Relaxed structures: R-3c InF3(0001) on P63/mmc K3Sb(0001)

4 cells of InF3(0001) on 3 of K3Sb(0001), with [1-210] along [1-100]; the film is strained by +2.7% and +2.7% in the plane and −1.1% along its normal. The learned potential PET-MAD placed the film on the substrate, for up to three pairs of terminations. DFT then relaxed up to 6 Å on each side of the interface, with the rest of the substrate held and the rest of the film rigid, and the same atoms of each slab alone.

The interface (96 F, 32 In, 45 K and 15 Sb atoms), relaxed in r2SCAN+rVV10:
188
Lattice="0 10.4444 0 -9.0451 -5.2222 0 0 0 57.6" pbc="T T F"
K -9.042 -1.74 6.923
K -6.027 3.482 6.923
K -3.012 8.704 6.923
Sb -6.022 -3.476 8.655
K -6.026 -0.003 8.709
Sb -9.037 1.746 8.655
Sb -3.007 1.746 8.655
K -9.041 5.22 8.709
K -3.011 5.22 8.709
K -3.024 -1.745 10.492
K -6.039 3.477 10.492
K -0.009 3.477 10.492
K -6.03 -3.482 12.266
K -3.015 1.741 12.266
K 0 6.963 12.266
Sb -3.015 -1.741 14.052
K -6.03 0 14.052
K 0 0 14.052
Sb -6.03 3.482 14.052
Sb 0 3.482 14.052
K -3.015 5.222 14.052
K -6.03 -3.482 15.837
K -3.015 1.741 15.837
K 0 6.963 15.837
K -3.015 -1.741 17.613
K -6.03 3.482 17.613
K 0 3.482 17.613
Sb -6.03 -3.482 19.398
K -6.03 0 19.398
K 0 0 19.398
Sb -3.015 1.741 19.398
K -3.015 5.222 19.398
Sb 0 6.963 19.398
K -3.015 -1.741 21.184
K -6.03 3.482 21.184
K 0 3.482 21.184
K -6.03 -3.482 22.959
K -3.015 1.741 22.959
K 0 6.963 22.959
Sb -3.015 -1.741 24.744
K -6.03 0 24.744
K 0 0 24.744
Sb -6.03 3.482 24.744
Sb 0 3.482 24.744
K -3.015 5.222 24.744
K -6.03 -3.482 26.53
K -3.015 1.741 26.53
K 0 6.963 26.53
K -8.963 -1.927 28.453
K -5.954 3.646 28.499
K -3.116 8.44 28.492
Sb -2.927 1.676 29.82
Sb -8.964 1.428 29.878
Sb -6.005 6.966 29.871
K -5.872 -0.054 30.71
K -0.892 9.657 31.278
K -3.09 5.477 31.663
K -8.612 -2.729 32.085
K -6.469 4.345 32.202
In -8.769 1.256 32.537
In -2.991 1.76 32.476
F -6.705 1.398 33.186
F -1.817 3.429 33.231
F -4.47 3.075 33.258
F -2.384 8.804 33.305
F -1.222 0.736 33.454
F -8.745 3.279 33.456
F -4.632 6.206 33.461
F -8.403 -0.676 33.596
F -7.361 -4.116 33.67
F -1.38 6.105 33.811
K -4.825 -1.629 33.912
F -4.121 0.706 33.91
F -6.265 4.037 34.691
In -1.091 9.46 34.76
In -5.598 1.983 34.867
In -1.04 4.332 34.937
In -5.876 6.162 35.043
F -5.874 0.021 35.845
F -6.878 -2.589 35.891
F -2.471 -0.07 36.033
F -1.239 2.524 35.957
F -8.559 4.915 35.974
F -4.203 7.334 35.952
F -1.311 7.807 36.04
F -4.056 2.451 36.136
F -2.569 5.066 36.096
F -8.7 -0.217 36.271
F -7.121 2.303 36.269
F -5.533 5.189 36.744
In -7.082 -1.026 37.285
In -2.587 1.569 37.315
In -7.169 4.094 37.341
In -2.657 6.781 37.291
F -8.537 -2.006 38.523
F -5.628 -1.809 38.528
F -7.25 0.618 38.521
F -4.014 0.605 38.523
F -1.106 0.802 38.528
F -8.537 3.217 38.523
F -2.728 3.229 38.521
F -5.628 3.413 38.528
F -7.25 5.84 38.521
F -4.014 5.828 38.523
F -1.106 6.025 38.528
F -2.728 8.451 38.521
In -8.644 -3.679 39.75
In -4.121 -1.067 39.75
In -8.644 1.544 39.75
In -4.121 4.155 39.75
F -7.142 -2.935 40.977
F -2.62 -0.324 40.977
F -8.753 -0.13 40.973
F -5.517 -0.133 40.971
F -7.142 2.287 40.977
F -4.23 2.481 40.973
F -0.995 2.479 40.971
F -2.62 4.899 40.977
F -8.753 5.092 40.973
F -5.517 5.09 40.971
F -4.23 7.703 40.973
F -0.995 7.701 40.971
In -5.629 1.546 42.192
In -1.106 4.157 42.192
In -5.629 6.768 42.192
In -1.106 9.379 42.192
F -5.743 -1.993 43.407
F -8.643 -1.809 43.413
F -7.029 0.605 43.408
F -1.22 0.618 43.407
F -4.121 0.802 43.413
F -5.743 3.229 43.407
F -2.507 3.217 43.408
F -8.643 3.413 43.413
F -7.029 5.828 43.408
F -1.22 5.84 43.407
F -4.121 6.025 43.413
F -2.507 8.439 43.408
In -7.136 -1.067 44.635
In -2.614 1.544 44.635
In -7.136 4.155 44.635
In -2.614 6.766 44.635
F -7.245 -2.741 45.858
F -5.635 -0.324 45.862
F -8.532 -0.133 45.856
F -2.723 -0.13 45.858
F -1.112 2.287 45.862
F -7.245 2.481 45.858
F -4.01 2.479 45.856
F -5.635 4.899 45.862
F -8.532 5.09 45.856
F -2.723 5.092 45.858
F -1.112 7.51 45.862
F -4.01 7.701 45.856
In -8.625 -3.689 47.044
In -4.102 4.144 47.044
In -4.131 -1.047 47.1
In -8.654 1.564 47.1
F -7.293 0.395 48.162
F -0.956 0.496 48.219
F -4.164 0.708 48.244
F -5.478 3.107 48.219
F -8.687 3.319 48.244
F -2.771 8.229 48.162
F -5.666 -1.794 48.323
F -2.602 3.327 48.284
F -7.124 5.938 48.284
F -1.143 6.04 48.323
F -8.83 -2.11 48.413
F -4.307 5.723 48.413
In -6.815 -0.805 49.818
In -4.896 1.908 49.846
In -2.292 7.029 49.818
In -0.374 9.741 49.846
In -1.302 3.2 49.929
In -5.824 5.811 49.929
F -2.269 -1.209 50.418
F -6.792 1.402 50.418
F -6.679 -2.821 50.532
F -4.971 -0.187 50.534
F -2.156 5.013 50.532
F -0.449 7.647 50.534
F -0.539 1.375 50.596
F -5.062 3.986 50.596
F -8.659 -0.973 50.722
F -3.039 2.204 50.67
F -7.561 4.815 50.67
F -4.136 6.86 50.722

The strained slab of R-3c InF3(0001) alone (96 F and 32 In atoms), relaxed in r2SCAN+rVV10:
128
Lattice="0 10.4444 0 -9.0451 -5.2222 0 0 0 30.24" pbc="T T F"
F -8.223 -4.393 6.641
F -2.601 -1.183 6.608
F -7.121 1.43 6.605
F -3.7 3.442 6.639
F -6.29 -2.006 6.733
F -1.657 1.698 6.742
F -6.181 4.307 6.741
F -1.765 5.83 6.738
F -4.591 0.638 6.784
F -0.07 8.474 6.785
F -8.966 -0.953 6.952
F -4.444 6.877 6.951
In -0.911 -0.15 7.384
In -5.431 2.461 7.382
In -4.462 -1.373 7.487
In -8.982 1.241 7.487
In -1.843 3.759 7.459
In -6.366 6.369 7.461
F -2.412 -0.034 8.901
F -6.932 2.582 8.896
F -5.613 -0.38 8.974
F -4.122 2.347 9.025
F -8.646 4.96 9.026
F -1.092 7.452 8.973
F -7.094 -2.864 9.066
F -1.257 2.596 9.11
F -2.568 4.973 9.062
F -5.777 5.206 9.113
F -8.464 0.106 9.169
F -3.942 7.94 9.17
In -7.132 -1.109 10.21
In -2.61 6.725 10.211
In -2.631 1.537 10.266
In -7.154 4.148 10.266
F -8.535 -2.027 11.452
F -5.626 -1.83 11.457
F -7.248 0.597 11.45
F -4.012 0.584 11.452
F -1.104 0.782 11.457
F -8.535 3.196 11.452
F -2.726 3.208 11.45
F -5.626 3.393 11.457
F -7.248 5.819 11.45
F -4.012 5.807 11.452
F -1.104 6.004 11.457
F -2.726 8.43 11.45
In -8.642 -3.699 12.679
In -4.12 -1.088 12.679
In -8.642 1.523 12.679
In -4.12 4.134 12.679
F -7.14 -2.956 13.906
F -2.618 -0.345 13.906
F -8.751 -0.151 13.901
F -5.515 -0.153 13.9
F -7.14 2.267 13.906
F -4.228 2.46 13.901
F -0.993 2.458 13.9
F -2.618 4.878 13.906
F -8.751 5.071 13.901
F -5.515 5.069 13.9
F -4.228 7.683 13.901
F -0.993 7.68 13.9
In -5.627 1.525 15.121
In -1.105 4.136 15.121
In -5.627 6.747 15.121
In -1.105 9.358 15.121
F -5.741 -2.014 16.335
F -8.641 -1.83 16.342
F -7.027 0.585 16.337
F -1.218 0.597 16.335
F -4.119 0.782 16.342
F -5.741 3.208 16.335
F -2.505 3.196 16.337
F -8.641 3.393 16.342
F -7.027 5.807 16.337
F -1.218 5.819 16.335
F -4.119 6.004 16.342
F -2.505 8.418 16.337
In -7.135 -1.088 17.564
In -2.612 1.523 17.564
In -7.135 4.134 17.564
In -2.612 6.745 17.564
F -7.243 -2.762 18.786
F -5.633 -0.345 18.791
F -8.53 -0.153 18.785
F -2.721 -0.151 18.786
F -1.11 2.267 18.791
F -7.243 2.46 18.786
F -4.008 2.458 18.785
F -5.633 4.878 18.791
F -8.53 5.069 18.785
F -2.721 5.071 18.786
F -1.11 7.489 18.791
F -4.008 7.68 18.785
In -8.623 -3.71 19.973
In -4.129 -1.068 20.029
In -8.652 1.543 20.029
In -4.1 4.123 19.973
F -7.291 0.374 21.091
F -0.954 0.475 21.148
F -5.476 3.087 21.148
F -2.769 8.208 21.091
F -4.162 0.687 21.173
F -8.685 3.298 21.173
F -2.6 3.306 21.213
F -7.122 5.917 21.213
F -8.828 -2.131 21.342
F -5.664 -1.815 21.251
F -4.305 5.702 21.342
F -1.141 6.019 21.251
In -6.813 -0.825 22.746
In -2.29 7.008 22.746
In -4.894 1.887 22.774
In -0.372 9.72 22.774
In -1.3 3.179 22.858
In -5.822 5.79 22.858
F -2.268 -1.23 23.347
F -6.79 1.381 23.347
F -6.677 -2.842 23.461
F -4.969 -0.208 23.463
F -0.537 1.354 23.525
F -5.06 3.965 23.525
F -2.155 4.992 23.461
F -0.447 7.626 23.463
F -3.037 2.183 23.599
F -7.559 4.794 23.599
F -8.657 -0.994 23.65
F -4.135 6.839 23.65
